Relaxed point defects in Li11Ir7Pt4Ga22 (C2/m)

Each is one defect in a periodic cell, named by the atoms that it adds and removes. Nearby atoms may have rearranged, and its site needn't be the most stable one. Unless it was free, the lattice is the bulk crystal's, which may come from another functional.

One interstitial H atom (Ga22HIr7Li11Pt4), relaxed in r2SCAN with the lattice free:
45
Lattice="0.0049 6.0756 -0.0116 -2.4417 -0.0197 9.2205 10.9772 -9.1048 0.1017" pbc="T T T"
Li 10.871 -3.083 0.104
H 3.598 1.981 0.129
Ga 8.861 -4.578 0.539
Ga 8.892 -1.47 0.532
Li 6.794 -3.003 0.83
Ir 6.788 0 0.893
Ga 4.704 -1.527 1.327
Ga 4.82 1.474 1.494
Li 2.578 3.014 1.629
Pt 2.547 -0.016 1.746
Ga 0.413 1.528 2.056
Ga 0.436 4.543 2.066
Li 9.299 -6.06 2.629
Ir 9.356 -3.037 2.61
Ga 7.242 -4.514 2.989
Ga 7.239 -1.55 2.957
Ir 5.141 -3.003 3.455
Li 5.179 -0.067 3.481
Ga 3.035 -1.531 3.832
Ga 3.056 1.543 3.814
Li 0.926 0.014 4.18
Pt 0.909 3.03 4.187
Ga -1.216 1.497 4.59
Ga -1.21 4.578 4.584
Pt 7.63 -6.075 5.11
Li 7.641 -3.023 5.106
Ga 5.518 -4.534 5.52
Ga 5.51 -1.523 5.549
Ir 3.451 0.042 5.877
Li 3.387 -3.034 5.964
Ga 1.346 -1.444 6.334
Ga 1.335 1.483 6.334
Ir -0.807 -0.004 6.645
Li -0.72 3.048 6.673
Ga 8.094 -7.584 7.222
Ga 8.129 -4.565 7.219
Li 5.99 -6.059 7.642
Pt 5.99 -3.044 7.641
Ga 3.85 -4.581 8.028
Ga 3.846 -1.454 8.001
Ir 1.789 -2.951 8.365
Li 1.735 0.027 8.521
Ga -0.549 1.426 8.733
Ga -0.365 -1.518 8.78
Ir 8.536 -6.057 9.303
